Relaxed structures from a DFT study of a neutral As atom on Si's site in Cl-covered Si(001)-2×1

They can include metastable forms and reference structures, such as a clean host or a free molecule. Learned potentials proposed many of the starting structures, and made any amorphous part.

A slab (AsCl16H32Si223, net moment 1 μB), relaxed in r2SCAN+rVV10 with the first 64 atoms held:
272
Lattice="15.3748 0 0 0 15.3748 0 0 0 32.5" pbc="T T F"
H 1.133 1.922 6
H 2.711 1.922 6
H 4.977 1.922 6
H 6.554 1.922 6
H 8.82 1.922 6
H 10.398 1.922 6
H 12.664 1.922 6
H 14.242 1.922 6
H 1.133 5.766 6
H 2.711 5.766 6
H 4.977 5.766 6
H 6.554 5.766 6
H 8.82 5.766 6
H 10.398 5.766 6
H 12.664 5.766 6
H 14.242 5.766 6
H 1.133 9.609 6
H 2.711 9.609 6
H 4.977 9.609 6
H 6.554 9.609 6
H 8.82 9.609 6
H 10.398 9.609 6
H 12.664 9.609 6
H 14.242 9.609 6
H 1.133 13.453 6
H 2.711 13.453 6
H 4.977 13.453 6
H 6.554 13.453 6
H 8.82 13.453 6
H 10.398 13.453 6
H 12.664 13.453 6
H 14.242 13.453 6
Si 0 1.922 6.968
Si 3.844 1.922 6.968
Si 7.687 1.922 6.968
Si 11.531 1.922 6.968
Si 0 5.766 6.968
Si 3.844 5.766 6.968
Si 7.687 5.766 6.968
Si 11.531 5.766 6.968
Si 0 9.609 6.968
Si 3.844 9.609 6.968
Si 7.687 9.609 6.968
Si 11.531 9.609 6.968
Si 0 13.453 6.968
Si 3.844 13.453 6.968
Si 7.687 13.453 6.968
Si 11.531 13.453 6.968
Si 0 0 8.327
Si 3.844 0 8.327
Si 7.687 0 8.327
Si 11.531 0 8.327
Si 0 3.844 8.327
Si 3.844 3.844 8.327
Si 7.687 3.844 8.327
Si 11.531 3.844 8.327
Si 0 7.687 8.327
Si 3.844 7.687 8.327
Si 7.687 7.687 8.327
Si 11.531 7.687 8.327
Si 0 11.531 8.327
Si 3.844 11.531 8.327
Si 7.687 11.531 8.327
Si 11.531 11.531 8.327
Si 1.922 0 9.681
Si 5.765 0 9.687
Si 9.609 0 9.681
Si 13.453 0 9.687
Si 1.922 3.844 9.681
Si 5.766 3.844 9.687
Si 9.609 3.844 9.681
Si 13.453 3.844 9.687
Si 1.922 7.687 9.681
Si 5.765 7.687 9.687
Si 9.609 7.687 9.681
Si 13.453 7.687 9.687
Si 1.922 11.531 9.681
Si 5.766 11.531 9.687
Si 9.609 11.531 9.681
Si 13.453 11.531 9.687
Si 1.922 1.922 11.036
Si 5.765 1.922 11.048
Si 9.609 1.922 11.037
Si 13.453 1.922 11.048
Si 1.922 5.765 11.037
Si 5.765 5.766 11.048
Si 9.609 5.765 11.037
Si 13.453 5.765 11.048
Si 1.922 9.609 11.037
Si 5.765 9.609 11.048
Si 9.609 9.609 11.037
Si 13.453 9.609 11.048
Si 1.922 13.453 11.036
Si 5.766 13.453 11.048
Si 9.609 13.453 11.037
Si 13.453 13.453 11.048
Si 0.008 1.922 12.401
Si 3.837 1.922 12.401
Si 7.694 1.922 12.401
Si 11.524 1.922 12.402
Si 0.007 5.765 12.401
Si 3.837 5.766 12.402
Si 7.693 5.765 12.401
Si 11.524 5.766 12.402
Si 0.007 9.609 12.401
Si 3.837 9.61 12.402
Si 7.693 9.609 12.401
Si 11.524 9.61 12.402
Si 0.007 13.452 12.4
Si 3.837 13.453 12.401
Si 7.694 13.453 12.401
Si 11.524 13.453 12.402
Si 0.013 0 13.758
Si 3.834 0 13.76
Si 7.697 0 13.76
Si 11.521 0 13.761
Si 0.01 3.843 13.76
Si 3.833 3.844 13.761
Si 7.697 3.843 13.761
Si 11.521 3.844 13.761
Si 0.01 7.687 13.76
Si 3.833 7.688 13.76
Si 7.696 7.687 13.76
Si 11.521 7.688 13.76
Si 0.01 11.531 13.76
Si 3.833 11.531 13.761
Si 7.697 11.531 13.761
Si 11.521 11.532 13.761
Si 1.924 0 15.14
Si 5.765 0 15.099
Si 9.608 0 15.141
Si 13.456 0 15.095
Si 1.921 3.843 15.141
Si 5.765 3.843 15.099
Si 9.608 3.843 15.14
Si 13.453 3.843 15.098
Si 1.921 7.688 15.141
Si 5.765 7.687 15.099
Si 9.608 7.687 15.14
Si 13.453 7.687 15.098
Si 1.921 11.532 15.141
Si 5.765 11.531 15.099
Si 9.608 11.532 15.141
Si 13.453 11.532 15.098
Si 5.765 1.922 16.45
Si 13.455 1.919 16.446
Si 5.764 5.766 16.45
Si 13.453 5.765 16.448
Si 5.764 9.609 16.45
Si 13.453 9.609 16.448
Si 13.455 13.455 16.447
Si 1.923 1.921 16.509
Si 9.608 1.922 16.509
Si 1.92 5.766 16.509
Si 9.607 5.766 16.508
Si 1.92 9.609 16.509
Si 9.607 9.609 16.508
Si 1.923 13.453 16.509
Si 5.765 13.453 16.45
Si 9.608 13.453 16.509
Si 3.875 1.923 17.84
Si 7.655 1.922 17.839
Si 11.564 1.918 17.834
Si 15.344 1.921 17.837
Si 3.873 5.765 17.838
Si 7.655 5.765 17.838
Si 11.561 5.764 17.835
Si 15.342 5.766 17.839
Si 3.873 9.61 17.838
Si 7.655 9.61 17.838
Si 11.561 9.61 17.835
Si 15.342 9.609 17.838
Si 3.875 13.452 17.841
Si 7.655 13.453 17.839
Si 11.564 13.456 17.834
Si 15.344 13.454 17.837
Si 3.888 0 19.199
Si 7.641 0 19.199
Si 11.574 0 19.197
Si 15.328 0 19.198
Si 3.889 3.846 19.201
Si 7.64 3.844 19.199
Si 11.579 3.84 19.189
Si 15.329 3.843 19.196
Si 3.884 7.688 19.197
Si 7.639 7.688 19.197
Si 11.574 7.687 19.192
Si 15.326 7.687 19.199
Si 3.889 11.529 19.201
Si 7.64 11.531 19.198
Si 11.579 11.535 19.189
Si 15.329 11.532 19.196
Si 1.92 0 20.464
Si 9.607 0 20.465
Si 1.92 3.844 20.464
Si 9.612 3.838 20.453
Si 1.918 7.687 20.465
Si 9.608 7.688 20.458
Si 1.92 11.531 20.464
Si 9.612 11.536 20.453
Si 5.764 0 20.649
Si 13.45 0 20.647
Si 13.451 3.841 20.642
Si 5.761 7.688 20.645
Si 13.446 7.687 20.646
Si 13.451 11.533 20.642
Si 5.767 3.846 20.654
Si 5.767 11.529 20.654
Si 1.919 1.922 21.791
Si 9.606 1.924 21.79
Si 1.918 5.766 21.792
Si 9.61 5.764 21.779
Si 1.918 9.609 21.792
Si 9.61 9.611 21.78
Si 1.919 13.453 21.791
Si 9.606 13.451 21.79
Si 5.762 1.923 22.043
Si 13.449 1.923 22.039
Si 5.753 5.775 22.046
Si 13.447 5.762 22.035
Si 5.753 9.6 22.046
Si 13.447 9.613 22.036
Si 5.762 13.452 22.043
Si 13.449 13.452 22.039
Si 0.093 1.922 23.28
Si 3.743 1.922 23.282
Si 7.782 1.928 23.281
Si 11.431 1.923 23.28
Si 11.425 5.749 23.273
Si 0.088 5.763 23.278
Si 3.736 5.77 23.292
Si 7.791 5.753 23.252
Si 0.088 9.612 23.278
Si 3.736 9.605 23.292
Si 7.791 9.621 23.252
Si 11.425 9.625 23.273
Si 7.781 13.447 23.28
Si 0.093 13.453 23.28
Si 3.742 13.453 23.282
Si 11.43 13.452 23.28
Si 0.709 0 24.494
Si 3.126 0 24.496
Si 8.398 0 24.494
Si 10.814 0 24.494
Si 0.708 3.843 24.495
Si 3.125 3.842 24.499
Si 8.393 3.849 24.51
Si 10.809 3.838 24.502
Si 0.693 7.688 24.491
Si 3.108 7.687 24.51
Si 10.825 7.687 24.456
Si 0.708 11.532 24.495
Si 3.125 11.532 24.499
Si 8.392 11.526 24.51
Si 10.808 11.537 24.502
As 8.339 7.687 24.612
Cl 0 0 26.427
Cl 3.832 0 26.429
Cl 7.691 0 26.427
Cl 11.519 0 26.427
Cl 0 3.844 26.428
Cl 3.831 3.842 26.432
Cl 11.526 3.849 26.43
Cl 7.685 3.855 26.438
Cl 11.451 7.687 26.409
Cl 15.337 7.687 26.416
Cl 0 11.531 26.427
Cl 3.831 11.533 26.431
Cl 7.684 11.523 26.438
Cl 11.525 11.526 26.43
Cl 3.777 7.687 26.451
Cl 7.473 7.691 26.791

A slab (AsCl16H32Si223, net moment 0.9 μB), relaxed in r2SCAN+rVV10 with the first 64 atoms held:
272
Lattice="15.3748 0 0 0 15.3748 0 0 0 32.5" pbc="T T F"
H 1.133 1.922 6
H 2.711 1.922 6
H 4.977 1.922 6
H 6.554 1.922 6
H 8.82 1.922 6
H 10.398 1.922 6
H 12.664 1.922 6
H 14.242 1.922 6
H 1.133 5.766 6
H 2.711 5.766 6
H 4.977 5.766 6
H 6.554 5.766 6
H 8.82 5.766 6
H 10.398 5.766 6
H 12.664 5.766 6
H 14.242 5.766 6
H 1.133 9.609 6
H 2.711 9.609 6
H 4.977 9.609 6
H 6.554 9.609 6
H 8.82 9.609 6
H 10.398 9.609 6
H 12.664 9.609 6
H 14.242 9.609 6
H 1.133 13.453 6
H 2.711 13.453 6
H 4.977 13.453 6
H 6.554 13.453 6
H 8.82 13.453 6
H 10.398 13.453 6
H 12.664 13.453 6
H 14.242 13.453 6
Si 0 1.922 6.968
Si 3.844 1.922 6.968
Si 7.687 1.922 6.968
Si 11.531 1.922 6.968
Si 0 5.766 6.968
Si 3.844 5.766 6.968
Si 7.687 5.766 6.968
Si 11.531 5.766 6.968
Si 0 9.609 6.968
Si 3.844 9.609 6.968
Si 7.687 9.609 6.968
Si 11.531 9.609 6.968
Si 0 13.453 6.968
Si 3.844 13.453 6.968
Si 7.687 13.453 6.968
Si 11.531 13.453 6.968
Si 0 0 8.327
Si 3.844 0 8.327
Si 7.687 0 8.327
Si 11.531 0 8.327
Si 0 3.844 8.327
Si 3.844 3.844 8.327
Si 7.687 3.844 8.327
Si 11.531 3.844 8.327
Si 0 7.687 8.327
Si 3.844 7.687 8.327
Si 7.687 7.687 8.327
Si 11.531 7.687 8.327
Si 0 11.531 8.327
Si 3.844 11.531 8.327
Si 7.687 11.531 8.327
Si 11.531 11.531 8.327
Si 1.922 0 9.682
Si 5.766 0 9.687
Si 9.609 0 9.682
Si 13.453 0 9.686
Si 1.922 3.843 9.682
Si 5.766 3.843 9.687
Si 9.609 3.844 9.681
Si 13.453 3.844 9.687
Si 1.922 7.687 9.682
Si 5.766 7.687 9.687
Si 9.609 7.687 9.681
Si 13.453 7.688 9.687
Si 1.922 11.531 9.682
Si 5.766 11.531 9.687
Si 9.609 11.531 9.682
Si 13.453 11.531 9.687
Si 1.922 1.921 11.038
Si 5.766 1.921 11.048
Si 9.61 1.922 11.038
Si 13.453 1.922 11.047
Si 1.922 5.765 11.038
Si 5.766 5.766 11.048
Si 9.61 5.765 11.038
Si 13.453 5.765 11.048
Si 1.922 9.609 11.038
Si 5.766 9.609 11.048
Si 9.61 9.609 11.038
Si 13.453 9.609 11.048
Si 1.921 13.453 11.038
Si 5.766 13.453 11.048
Si 9.61 13.453 11.038
Si 13.453 13.454 11.047
Si 0.006 1.922 12.402
Si 3.838 1.921 12.401
Si 7.694 1.921 12.402
Si 11.526 1.921 12.402
Si 0.006 5.765 12.402
Si 3.838 5.765 12.401
Si 7.693 5.765 12.401
Si 11.526 5.765 12.402
Si 0.006 9.609 12.402
Si 3.838 9.609 12.401
Si 7.694 9.609 12.401
Si 11.525 9.609 12.402
Si 0.004 13.453 12.401
Si 3.838 13.452 12.401
Si 7.694 13.453 12.402
Si 11.526 13.452 12.402
Si 0.009 0 13.761
Si 3.835 -0.001 13.761
Si 7.698 0 13.761
Si 11.523 0 13.761
Si 0.009 3.843 13.761
Si 3.834 3.843 13.76
Si 7.698 3.843 13.76
Si 11.523 3.843 13.76
Si 0.009 7.687 13.761
Si 3.835 7.688 13.76
Si 7.698 7.687 13.76
Si 11.523 7.687 13.76
Si 0.007 11.532 13.76
Si 3.835 11.531 13.76
Si 7.698 11.531 13.76
Si 11.522 11.53 13.761
Si 1.922 -0.001 15.138
Si 5.767 -0.001 15.099
Si 9.61 -0.001 15.14
Si 13.453 0 15.102
Si 1.922 3.843 15.138
Si 5.766 3.843 15.098
Si 9.61 3.842 15.138
Si 13.453 3.843 15.101
Si 1.922 7.688 15.139
Si 5.767 7.688 15.098
Si 9.61 7.688 15.138
Si 13.453 7.687 15.101
Si 1.921 11.532 15.136
Si 5.766 11.532 15.099
Si 9.61 11.531 15.139
Si 13.452 11.529 15.102
Si 5.766 1.921 16.45
Si 5.766 5.765 16.447
Si 5.766 9.61 16.45
Si 1.921 1.921 16.504
Si 9.612 1.921 16.507
Si 13.453 1.922 16.455
Si 1.922 5.765 16.505
Si 9.612 5.765 16.505
Si 13.455 5.765 16.452
Si 1.92 9.611 16.503
Si 9.611 9.609 16.507
Si 13.452 9.607 16.455
Si 1.923 13.452 16.505
Si 5.767 13.452 16.452
Si 9.611 13.452 16.509
Si 13.454 13.452 16.452
Si 3.873 1.919 17.835
Si 7.661 1.915 17.837
Si 11.559 1.921 17.844
Si 15.348 1.918 17.839
Si 3.876 5.766 17.835
Si 7.658 5.764 17.832
Si 11.562 5.764 17.839
Si 15.347 5.764 17.839
Si 3.871 9.616 17.832
Si 7.66 9.612 17.836
Si 11.558 9.61 17.843
Si 15.347 9.608 17.839
Si 3.875 13.454 17.836
Si 7.659 13.451 17.839
Si 11.564 13.452 17.839
Si 15.346 13.451 17.837
Si 3.888 -0.001 19.197
Si 3.884 3.843 19.191
Si 7.648 3.842 19.188
Si 11.58 3.847 19.2
Si 15.334 3.841 19.196
Si 3.882 7.691 19.187
Si 7.646 7.686 19.187
Si 11.576 7.683 19.201
Si 15.333 7.685 19.198
Si 3.888 11.535 19.195
Si 7.646 11.53 19.2
Si 11.578 11.533 19.2
Si 15.333 11.53 19.198
Si 7.646 15.372 19.2
Si 11.578 15.372 19.2
Si 15.333 15.37 19.197
Si 1.925 3.84 20.466
Si 9.607 3.826 20.464
Si 1.924 7.689 20.466
Si 9.602 7.7 20.465
Si 1.924 11.531 20.465
Si 9.613 11.535 20.466
Si 1.923 15.372 20.464
Si 9.612 15.367 20.467
Si 5.768 3.827 20.626
Si 13.457 3.841 20.645
Si 5.767 7.705 20.623
Si 13.456 7.686 20.645
Si 5.764 11.539 20.641
Si 13.456 11.533 20.645
Si 5.767 15.367 20.643
Si 13.458 15.367 20.645
Si 1.924 1.918 21.792
Si 9.62 1.912 21.79
Si 1.931 5.764 21.79
Si 9.662 5.761 21.77
Si 1.924 9.611 21.791
Si 9.617 9.615 21.79
Si 9.611 13.45 21.801
Si 1.923 13.452 21.794
Si 5.759 1.916 22.034
Si 13.463 1.916 22.035
Si 5.711 5.771 21.97
Si 13.467 5.762 22.031
Si 5.756 9.614 22.031
Si 13.459 9.609 22.036
Si 5.766 13.453 22.042
Si 13.456 13.45 22.042
Si 0.102 1.919 23.283
Si 3.747 1.916 23.282
Si 7.785 1.896 23.26
Si 11.446 1.908 23.277
Si 0.106 5.765 23.283
Si 3.749 5.763 23.298
As 7.79 5.763 23.278
Si 11.456 5.758 23.296
Si 0.1 9.61 23.282
Si 3.746 9.612 23.282
Si 7.78 9.629 23.258
Si 11.441 9.615 23.279
Si 3.749 13.45 23.282
Si 11.44 13.446 23.286
Si 0.098 13.453 23.284
Si 7.783 13.452 23.286
Si 0.719 3.841 24.496
Si 3.136 3.833 24.5
Si 8.463 3.761 24.492
Si 10.856 3.824 24.495
Si 0.716 7.689 24.495
Si 3.133 7.694 24.5
Si 10.847 7.695 24.491
Si 8.451 7.762 24.487
Si 0.716 11.531 24.497
Si 3.132 11.532 24.499
Si 8.407 11.529 24.496
Si 10.818 11.527 24.498
Si 0.717 15.373 24.498
Si 3.132 15.37 24.498
Si 8.411 15.371 24.497
Si 10.822 15.369 24.496
Cl 0.009 0.001 26.433
Cl 7.694 0.018 26.428
Cl 11.525 0.004 26.432
Cl 0.017 3.846 26.432
Cl 3.844 3.835 26.434
Cl 7.675 3.906 26.377
Cl 11.542 3.85 26.435
Cl 7.662 7.616 26.372
Cl 0.006 7.686 26.429
Cl 3.836 7.689 26.436
Cl 11.517 7.672 26.436
Cl 0.01 11.529 26.432
Cl 3.841 11.529 26.433
Cl 7.691 11.508 26.427
Cl 11.526 11.518 26.432
Cl 3.842 15.373 26.432

A slab (AsCl16H32Si223, net moment 1 μB), relaxed in r2SCAN+rVV10 with the first 64 atoms held:
272
Lattice="15.3748 0 0 0 15.3748 0 0 0 32.5" pbc="T T F"
H 1.133 1.922 6
H 2.711 1.922 6
H 4.977 1.922 6
H 6.554 1.922 6
H 8.82 1.922 6
H 10.398 1.922 6
H 12.664 1.922 6
H 14.242 1.922 6
H 1.133 5.766 6
H 2.711 5.766 6
H 4.977 5.766 6
H 6.554 5.766 6
H 8.82 5.766 6
H 10.398 5.766 6
H 12.664 5.766 6
H 14.242 5.766 6
H 1.133 9.609 6
H 2.711 9.609 6
H 4.977 9.609 6
H 6.554 9.609 6
H 8.82 9.609 6
H 10.398 9.609 6
H 12.664 9.609 6
H 14.242 9.609 6
H 1.133 13.453 6
H 2.711 13.453 6
H 4.977 13.453 6
H 6.554 13.453 6
H 8.82 13.453 6
H 10.398 13.453 6
H 12.664 13.453 6
H 14.242 13.453 6
Si 0 1.922 6.968
Si 3.844 1.922 6.968
Si 7.687 1.922 6.968
Si 11.531 1.922 6.968
Si 0 5.766 6.968
Si 3.844 5.766 6.968
Si 7.687 5.766 6.968
Si 11.531 5.766 6.968
Si 0 9.609 6.968
Si 3.844 9.609 6.968
Si 7.687 9.609 6.968
Si 11.531 9.609 6.968
Si 0 13.453 6.968
Si 3.844 13.453 6.968
Si 7.687 13.453 6.968
Si 11.531 13.453 6.968
Si 0 0 8.327
Si 3.844 0 8.327
Si 7.687 0 8.327
Si 11.531 0 8.327
Si 0 3.844 8.327
Si 3.844 3.844 8.327
Si 7.687 3.844 8.327
Si 11.531 3.844 8.327
Si 0 7.687 8.327
Si 3.844 7.687 8.327
Si 7.687 7.687 8.327
Si 11.531 7.687 8.327
Si 0 11.531 8.327
Si 3.844 11.531 8.327
Si 7.687 11.531 8.327
Si 11.531 11.531 8.327
Si 1.922 0 9.682
Si 5.766 0 9.687
Si 9.609 0 9.682
Si 13.453 0 9.686
Si 1.922 3.844 9.682
Si 5.766 3.844 9.687
Si 9.609 3.843 9.682
Si 13.453 3.843 9.687
Si 1.922 7.688 9.682
Si 5.766 7.687 9.687
Si 9.609 7.688 9.682
Si 13.453 7.688 9.687
Si 1.922 11.531 9.682
Si 5.766 11.531 9.687
Si 9.609 11.531 9.682
Si 13.453 11.531 9.686
Si 1.922 1.922 11.038
Si 5.766 1.922 11.048
Si 9.61 1.922 11.038
Si 13.453 1.921 11.047
Si 1.921 5.766 11.038
Si 5.766 5.766 11.048
Si 9.61 5.765 11.038
Si 13.453 5.766 11.047
Si 1.921 9.61 11.038
Si 5.766 9.609 11.048
Si 9.609 9.61 11.038
Si 13.453 9.61 11.047
Si 1.922 13.453 11.038
Si 5.766 13.453 11.048
Si 9.609 13.453 11.038
Si 13.453 13.453 11.046
Si 0.006 1.921 12.402
Si 3.838 1.922 12.402
Si 7.693 1.922 12.402
Si 11.526 1.921 12.401
Si 0.005 5.766 12.401
Si 3.837 5.766 12.401
Si 7.694 5.766 12.401
Si 11.526 5.765 12.402
Si 0.005 9.61 12.401
Si 3.838 9.609 12.402
Si 7.693 9.61 12.402
Si 11.525 9.61 12.402
Si 0.005 13.453 12.401
Si 3.838 13.453 12.403
Si 7.693 13.453 12.403
Si 11.526 13.452 12.401
Si 0.009 -0.001 13.761
Si 3.834 0 13.761
Si 7.697 0.001 13.761
Si 11.523 -0.001 13.76
Si 0.009 3.843 13.76
Si 3.834 3.844 13.76
Si 7.698 3.844 13.76
Si 11.523 3.843 13.76
Si 0.008 7.688 13.76
Si 3.834 7.687 13.76
Si 7.697 7.687 13.76
Si 11.523 7.688 13.76
Si 0.008 11.532 13.76
Si 3.834 11.53 13.761
Si 7.697 11.531 13.762
Si 11.522 11.532 13.761
Si 1.922 -0.001 15.14
Si 5.765 0 15.101
Si 9.611 -0.002 15.138
Si 13.453 -0.001 15.101
Si 1.921 3.843 15.137
Si 5.766 3.843 15.098
Si 9.611 3.842 15.137
Si 13.454 3.843 15.1
Si 1.921 7.689 15.137
Si 5.765 7.688 15.098
Si 9.611 7.688 15.137
Si 13.453 7.688 15.1
Si 1.921 11.533 15.138
Si 5.766 11.531 15.101
Si 9.61 11.532 15.14
Si 13.453 11.532 15.101
Si 5.766 5.766 16.449
Si 1.92 1.923 16.505
Si 5.766 1.923 16.452
Si 9.613 1.92 16.505
Si 13.453 1.921 16.451
Si 1.918 5.767 16.503
Si 9.613 5.764 16.503
Si 13.453 5.766 16.45
Si 1.918 9.611 16.504
Si 5.765 9.608 16.452
Si 9.612 9.609 16.506
Si 13.453 9.61 16.451
Si 1.922 13.452 16.508
Si 5.766 13.453 16.454
Si 9.61 13.453 16.508
Si 13.453 13.453 16.453
Si 3.874 1.92 17.838
Si 7.659 1.915 17.836
Si 11.563 1.921 17.84
Si 15.344 1.92 17.839
Si 3.87 5.768 17.832
Si 7.662 5.763 17.832
Si 11.561 5.766 17.839
Si 15.345 5.765 17.839
Si 3.873 9.616 17.836
Si 7.657 9.611 17.838
Si 11.562 9.611 17.84
Si 15.343 9.61 17.839
Si 3.873 13.455 17.841
Si 7.659 13.451 17.841
Si 11.56 13.455 17.84
Si 15.346 13.451 17.84
Si 3.888 0.003 19.201
Si 7.646 -0.001 19.201
Si 11.577 0.001 19.201
Si 3.874 3.848 19.189
Si 7.66 3.842 19.186
Si 11.579 3.844 19.198
Si 15.327 3.843 19.198
Si 3.871 7.689 19.185
Si 7.658 7.683 19.189
Si 11.579 7.688 19.198
Si 15.327 7.687 19.197
Si 3.885 11.532 19.201
Si 7.644 11.529 19.201
Si 11.575 11.533 19.199
Si 15.329 11.53 19.2
Si 15.331 15.373 19.199
Si 1.917 3.84 20.466
Si 9.614 3.84 20.466
Si 1.917 7.692 20.465
Si 9.615 7.691 20.467
Si 1.919 11.533 20.468
Si 9.609 11.533 20.467
Si 1.922 15.373 20.467
Si 9.612 15.373 20.468
Si 5.767 0.002 20.644
Si 13.454 0 20.647
Si 5.77 3.773 20.592
Si 13.454 3.843 20.65
Si 13.452 7.688 20.65
Si 5.761 7.758 20.592
Si 5.765 11.529 20.644
Si 13.453 11.531 20.647
Si 1.922 1.919 21.797
Si 9.611 1.92 21.798
Si 1.911 5.766 21.782
Si 9.62 5.764 21.783
Si 1.92 9.611 21.798
Si 9.61 9.612 21.797
Si 1.921 13.453 21.797
Si 9.611 13.453 21.797
Si 13.455 1.921 22.04
As 5.766 5.766 22.033
Si 13.453 5.765 22.043
Si 13.452 9.61 22.04
Si 5.766 13.453 22.044
Si 13.453 13.453 22.04
Si 5.769 1.913 22.054
Si 5.763 9.618 22.054
Si 0.097 1.92 23.286
Si 3.748 1.911 23.287
Si 7.787 1.915 23.291
Si 11.439 1.916 23.286
Si 0.101 5.766 23.287
Si 3.686 5.768 23.317
Si 7.847 5.763 23.319
Si 11.431 5.765 23.287
Si 0.094 9.614 23.286
Si 3.745 9.616 23.29
Si 7.784 9.62 23.288
Si 11.435 9.611 23.286
Si 0.095 13.454 23.285
Si 3.747 13.452 23.284
Si 7.785 13.453 23.284
Si 11.437 13.452 23.285
Si 0.719 3.842 24.499
Si 3.136 3.823 24.511
Si 8.404 3.823 24.517
Si 10.821 3.84 24.499
Si 0.712 7.691 24.499
Si 3.129 7.708 24.516
Si 8.398 7.709 24.513
Si 10.814 7.689 24.499
Si 0.711 11.535 24.501
Si 3.125 11.538 24.503
Si 8.404 11.539 24.503
Si 10.819 11.533 24.502
Si 0.713 15.373 24.501
Si 3.128 15.367 24.502
Si 8.407 15.368 24.503
Si 10.822 15.37 24.501
Cl 0.008 0.004 26.436
Cl 3.84 -0.001 26.434
Cl 11.531 0.001 26.435
Cl 3.85 3.843 26.44
Cl 7.693 3.839 26.447
Cl 11.528 3.849 26.432
Cl 0.02 3.852 26.435
Cl 0.007 7.681 26.433
Cl 3.842 7.691 26.444
Cl 7.686 7.689 26.442
Cl 11.516 7.679 26.435
Cl 0.003 11.53 26.435
Cl 3.835 11.533 26.436
Cl 7.693 11.532 26.435
Cl 11.526 11.526 26.436
Cl 7.698 15.373 26.436
